Relaxed structures: P63/m Nb3Se4(10-10) on R-3m PtTe(0001)

2 cells of Nb3Se4(10-10) on 5 of PtTe(0001), with [0001] along [10-10]; the film is strained by −1.2% and −1.6% in the plane and +1.2% along its normal. The learned potential PET-MAD placed the film on the substrate, for up to three pairs of terminations. DFT then relaxed up to 6 Å on each side of the interface, with the rest of the substrate held and the rest of the film rigid, and the same atoms of each slab alone.

The interface (24 Nb, 20 Pt, 32 Se and 20 Te atoms), relaxed in r2SCAN+rVV10:
96
Lattice="0 6.8589 0 -9.8999 -3.4294 0 0 0 43.2" pbc="T T F"
Te -7.925 -0.003 7.109
Te -3.966 -0.003 7.109
Te -0.006 -0.002 7.109
Te -5.946 3.427 7.109
Te -1.986 3.427 7.109
Pt -5.945 -1.146 8.344
Pt -7.925 2.284 8.344
Pt -3.965 2.284 8.344
Pt -0.005 2.284 8.344
Pt -1.985 5.713 8.344
Pt -7.924 -2.288 9.831
Pt -5.944 1.142 9.831
Pt -1.984 1.142 9.831
Pt -3.964 4.571 9.831
Pt -0.004 4.571 9.831
Te -7.924 0 11.084
Te -3.964 0 11.084
Te -0.004 0 11.084
Te -5.944 3.43 11.084
Te -1.984 3.43 11.084
Te -9.871 -1.183 13.781
Te -5.94 -1.129 13.82
Te -7.934 2.267 13.809
Te -3.946 2.325 13.846
Te -1.972 5.73 13.844
Pt -7.902 -2.3 15.07
Pt -9.896 1.091 15.059
Pt -5.936 1.175 15.064
Pt -1.966 1.156 15.082
Pt -3.972 4.594 15.097
Pt -7.875 0.03 16.535
Pt -3.994 0.013 16.546
Pt -9.855 3.374 16.508
Pt -5.961 3.45 16.582
Pt -1.97 3.417 16.585
Te -9.826 -1.181 17.666
Te -7.916 2.269 17.842
Te -2.007 5.771 17.798
Te -5.949 -1.129 17.852
Te -3.941 2.307 17.87
Nb -2.967 0.431 20.03
Nb -2.906 3.999 20.027
Se -0.444 0.523 20.488
Se -0.391 3.953 20.498
Se -4.278 2.23 21.42
Se -4.248 -1.229 21.462
Nb -1.703 2.242 21.89
Nb -1.662 5.655 21.951
Se -9.267 -1.192 23.435
Se -9.25 2.24 23.441
Se -2.331 0.523 23.884
Se -2.328 3.942 23.891
Se -6.205 0.519 23.959
Se -6.21 3.953 23.964
Nb -4.33 -1.197 24.321
Nb -4.337 2.238 24.311
Nb -8.623 -2.901 25.265
Nb -8.622 0.515 25.263
Nb -0.982 2.23 25.476
Nb -0.982 5.66 25.476
Nb -5.28 0.527 26.409
Nb -5.28 3.957 26.409
Se -7.298 -1.183 26.845
Se -7.298 2.246 26.845
Se -3.408 2.244 26.77
Se -3.408 5.673 26.77
Se -0.358 0.512 27.304
Se -0.358 3.941 27.304
Nb -7.946 0.52 28.843
Nb -7.946 3.949 28.843
Se -5.373 0.552 29.24
Se -5.373 3.982 29.24
Se -9.207 -1.198 30.302
Se -9.207 2.231 30.302
Nb -6.634 -1.164 30.702
Nb -6.634 2.265 30.702
Se -4.388 -1.172 32.331
Se -4.388 2.258 32.331
Se -1.391 0.538 32.62
Se -1.391 3.967 32.62
Se -7.36 0.541 32.684
Se -7.36 3.971 32.684
Nb -9.389 -1.177 33.03
Nb -9.389 2.252 33.03
Nb -3.772 0.541 34.163
Nb -3.772 3.97 34.163
Nb -6.079 -1.173 34.3
Nb -6.079 2.256 34.3
Nb -0.55 0.546 35.01
Nb -0.55 3.975 35.01
Se -8.613 -1.172 35.569
Se -8.613 2.258 35.569
Se -2.409 2.256 35.802
Se -2.409 5.686 35.802
Se -5.47 0.543 36.109
Se -5.47 3.972 36.109

The strained slab of P63/m Nb3Se4(10-10) alone (24 Nb and 32 Se atoms), relaxed in r2SCAN+rVV10:
56
Lattice="0 6.8589 0 -9.8999 -3.4294 0 0 0 30.24" pbc="T T F"
Nb -2.864 0.545 7.121
Nb -2.864 3.974 7.121
Se -0.373 0.544 7.27
Se -0.373 3.974 7.27
Se -4.244 -1.17 8.434
Se -4.244 2.259 8.434
Nb -1.612 2.259 8.792
Nb -1.612 5.688 8.792
Se -9.222 -1.169 10.401
Se -9.222 2.261 10.401
Se -2.28 0.544 10.849
Se -2.28 3.974 10.849
Se -6.163 0.547 10.936
Se -6.163 3.976 10.936
Nb -4.287 -1.169 11.301
Nb -4.287 2.26 11.301
Nb -8.581 -2.885 12.227
Nb -8.581 0.545 12.227
Nb -0.94 2.253 12.449
Nb -0.94 5.683 12.449
Nb -5.238 0.551 13.381
Nb -5.238 3.98 13.381
Se -3.366 -1.162 13.742
Se -3.366 2.267 13.742
Se -7.256 -1.16 13.817
Se -7.256 2.269 13.817
Se -0.316 0.535 14.276
Se -0.316 3.964 14.276
Nb -7.904 0.543 15.816
Nb -7.904 3.973 15.816
Se -5.331 0.576 16.213
Se -5.331 4.005 16.213
Se -9.165 -1.175 17.275
Se -9.165 2.255 17.275
Nb -6.592 -1.141 17.675
Nb -6.592 2.288 17.675
Se -4.346 -1.149 19.303
Se -4.346 2.281 19.303
Se -1.349 0.561 19.592
Se -1.349 3.991 19.592
Se -7.318 0.565 19.657
Se -7.318 3.994 19.657
Nb -9.347 -1.154 20.002
Nb -9.347 2.275 20.002
Nb -3.731 0.564 21.135
Nb -3.731 3.994 21.135
Nb -6.037 -1.15 21.273
Nb -6.037 2.28 21.273
Nb -0.508 0.569 21.983
Nb -0.508 3.998 21.983
Se -8.571 -1.148 22.542
Se -8.571 2.281 22.542
Se -2.367 2.279 22.774
Se -2.367 5.709 22.774
Se -5.428 0.566 23.082
Se -5.428 3.996 23.082

The interface (24 Nb, 20 Pt, 32 Se and 20 Te atoms), relaxed in r2SCAN+rVV10:
96
Lattice="0 6.8589 0 -9.8999 -3.4294 0 0 0 43.2" pbc="T T F"
Te -7.925 -0.003 6.892
Te -3.966 -0.003 6.892
Te -0.006 -0.002 6.892
Te -5.946 3.427 6.892
Te -1.986 3.427 6.892
Pt -5.945 -1.146 8.127
Pt -7.925 2.284 8.127
Pt -3.965 2.284 8.127
Pt -0.005 2.284 8.127
Pt -1.985 5.713 8.127
Pt -7.924 -2.288 9.614
Pt -5.944 1.142 9.614
Pt -1.984 1.142 9.614
Pt -3.964 4.571 9.614
Pt -0.004 4.571 9.614
Te -7.924 0 10.867
Te -3.964 0 10.867
Te -0.004 0 10.867
Te -5.944 3.43 10.867
Te -1.984 3.43 10.867
Te -5.957 -1.139 13.588
Te -0.005 2.246 13.575
Te -7.941 2.251 13.581
Te -3.966 2.289 13.635
Te -1.975 5.711 13.588
Pt -7.915 -2.318 14.831
Pt -0.025 4.525 14.839
Pt -3.972 4.617 14.836
Pt -5.957 1.146 14.86
Pt -1.985 1.131 14.863
Pt -7.923 -0.032 16.319
Pt -9.884 3.375 16.304
Pt -2.045 3.442 16.331
Pt -5.908 3.451 16.32
Pt -3.968 0.03 16.358
Te -0.051 2.261 17.448
Te -7.874 2.266 17.506
Te -5.937 -1.14 17.583
Te -1.986 5.722 17.551
Te -3.992 2.293 17.666
Se -9.17 -1.106 20.521
Se -9.247 2.324 20.502
Se -2.302 0.607 20.722
Se -2.305 4.048 20.723
Se -6.053 0.613 20.939
Se -6.053 4.035 20.942
Nb -4.186 2.326 21.422
Nb -4.197 -1.103 21.456
Nb -8.511 -2.837 22.281
Nb -8.514 0.627 22.28
Nb -1.03 2.332 22.376
Nb -1.047 5.749 22.403
Nb -5.229 0.618 23.457
Nb -5.231 4.042 23.458
Se -7.243 -1.103 23.863
Se -3.35 -1.099 23.883
Se -7.24 2.326 23.869
Se -3.342 2.33 23.856
Se -0.324 0.615 24.212
Se -0.324 4.035 24.219
Nb -7.982 0.605 25.847
Nb -7.982 4.034 25.847
Se -5.41 0.637 26.244
Se -5.41 4.066 26.244
Se -9.243 -1.114 27.306
Se -9.243 2.316 27.306
Nb -6.67 -1.079 27.706
Nb -6.67 2.35 27.706
Se -4.351 -1.078 29.244
Se -4.351 2.352 29.244
Se -7.316 0.62 29.7
Se -7.316 4.049 29.7
Se -1.304 0.625 29.778
Se -1.304 4.055 29.778
Nb -9.333 -1.087 30.138
Nb -9.333 2.342 30.138
Nb -3.732 0.636 31.07
Nb -3.732 4.066 31.07
Nb -5.969 -1.082 31.293
Nb -5.969 2.347 31.293
Nb -0.364 0.632 32.215
Nb -0.364 4.061 32.215
Se -8.391 -1.083 32.574
Se -8.391 2.346 32.574
Se -2.381 2.347 32.66
Se -2.381 5.776 32.66
Se -5.351 0.633 33.12
Se -5.351 4.062 33.12
Nb -3.052 0.632 34.667
Nb -3.052 4.061 34.667
Se -0.418 0.63 35.056
Se -0.418 4.059 35.056
Se -4.298 -1.083 36.209
Se -4.298 2.347 36.209
Nb -1.819 2.348 36.363
Nb -1.819 5.777 36.363

The strained slab of P63/m Nb3Se4(10-10) alone (24 Nb and 32 Se atoms), relaxed in r2SCAN+rVV10:
56
Lattice="0 6.8589 0 -9.8999 -3.4294 0 0 0 30.24" pbc="T T F"
Se -9.181 -1.089 7.156
Se -9.181 2.34 7.156
Se -2.293 0.627 7.428
Se -2.293 4.056 7.428
Se -5.989 0.623 7.684
Se -5.989 4.053 7.684
Nb -4.136 -1.09 8.224
Nb -4.136 2.34 8.224
Nb -8.485 -2.804 8.959
Nb -8.485 0.626 8.959
Nb -0.991 2.34 9.075
Nb -0.991 5.77 9.075
Nb -5.196 0.631 10.216
Nb -5.196 4.06 10.216
Se -7.223 -1.089 10.574
Se -3.296 -1.085 10.641
Se -7.223 2.341 10.574
Se -3.296 2.344 10.641
Se -0.284 0.624 10.907
Se -0.284 4.053 10.907
Nb -7.974 0.618 12.567
Nb -7.974 4.047 12.567
Se -5.401 0.65 12.964
Se -5.401 4.08 12.964
Se -9.234 -1.1 14.026
Se -9.234 2.329 14.026
Nb -6.662 -1.066 14.426
Nb -6.662 2.363 14.426
Se -4.343 -1.064 15.963
Se -4.343 2.365 15.963
Se -7.307 0.633 16.42
Se -7.307 4.062 16.42
Se -1.296 0.638 16.498
Se -1.296 4.068 16.498
Nb -9.324 -1.074 16.858
Nb -9.324 2.355 16.858
Nb -3.724 0.65 17.79
Nb -3.724 4.079 17.79
Nb -5.961 -1.069 18.013
Nb -5.961 2.361 18.013
Nb -0.355 0.645 18.934
Nb -0.355 4.074 18.934
Se -8.383 -1.07 19.294
Se -8.383 2.359 19.294
Se -2.372 2.36 19.379
Se -2.372 5.79 19.379
Se -5.343 0.646 19.839
Se -5.343 4.076 19.839
Nb -3.044 0.645 21.386
Nb -3.044 4.075 21.386
Se -0.41 0.643 21.775
Se -0.41 4.073 21.775
Se -4.29 -1.07 22.929
Se -4.29 2.36 22.929
Nb -1.811 2.361 23.082
Nb -1.811 5.79 23.082
